Relaxed structures from a DFT study of the gas-phase oxidative addition RhCp + Si2H6 → Rh(SiH3)2Cp

They can include metastable forms and fragments. Learned potentials proposed many of the starting structures.

A free molecule (5 C, 11 H, 1 Rh and 2 Si atoms, singlet), relaxed in ωB97X-D3(BJ):
19
pbc="F F F"
Rh 0.071 -0.258 0.608
C -0.148 1.902 0.09
H -1.119 2.385 -0.016
C 0.507 1.074 -0.915
H 0.153 0.923 -1.935
C 1.824 0.722 -0.413
H 2.583 0.157 -0.951
C 1.882 1.159 0.915
H 2.708 0.991 1.607
C 0.67 1.899 1.225
H 0.447 2.375 2.18
Si 0.15 -2.255 -0.544
H -0.946 -2.62 -1.487
H 0.198 -3.34 0.49
H 1.407 -2.366 -1.348
Si -2.171 -0.653 0.185
H -2.566 -0.274 -1.203
H -2.671 -2.041 0.416
H -2.979 0.222 1.096

An intermediate (5 C, 11 H, 1 Rh and 2 Si atoms, triplet), relaxed in ωB97X-D3(BJ):
19
pbc="F F F"
Rh -0.114 -0.177 0.671
C 2.202 -0.536 0.697
H 2.671 -1.264 1.358
C 1.77 -0.773 -0.634
H 1.807 -1.727 -1.16
C 1.221 0.443 -1.143
H 0.819 0.593 -2.145
C 1.394 1.453 -0.149
H 1.095 2.498 -0.24
C 1.969 0.847 0.999
H 2.231 1.352 1.928
Si -2.009 -1.432 -0.371
H -1.779 -1.768 -1.796
H -3.036 -2.335 0.208
H -0.728 -1.892 0.438
Si -2.366 0.779 0.149
H -1.226 1.199 1.165
H -3.572 0.987 0.99
H -2.347 1.754 -0.966

The products' complex (5 C, 11 H, 1 Rh and 2 Si atoms, triplet), relaxed in ωB97X-D3(BJ):
19
pbc="F F F"
Rh 0.117 -0.296 0.664
C -0.029 1.869 -0.101
H -0.979 2.351 -0.331
C 0.781 1.136 -1.012
H 0.551 0.936 -2.058
C 1.932 0.674 -0.303
H 2.744 0.083 -0.726
C 1.856 1.166 1.039
H 2.602 1.019 1.82
C 0.646 1.901 1.161
H 0.284 2.396 2.063
Si -2.151 -0.835 0.466
H -2.667 -2.233 0.484
H -2.834 -0.128 -0.65
H -2.604 -0.209 1.755
Si -0.09 -2.129 -0.795
H -1.256 -2.232 -1.719
H 1.104 -2.043 -1.688
H -0.005 -3.426 -0.066
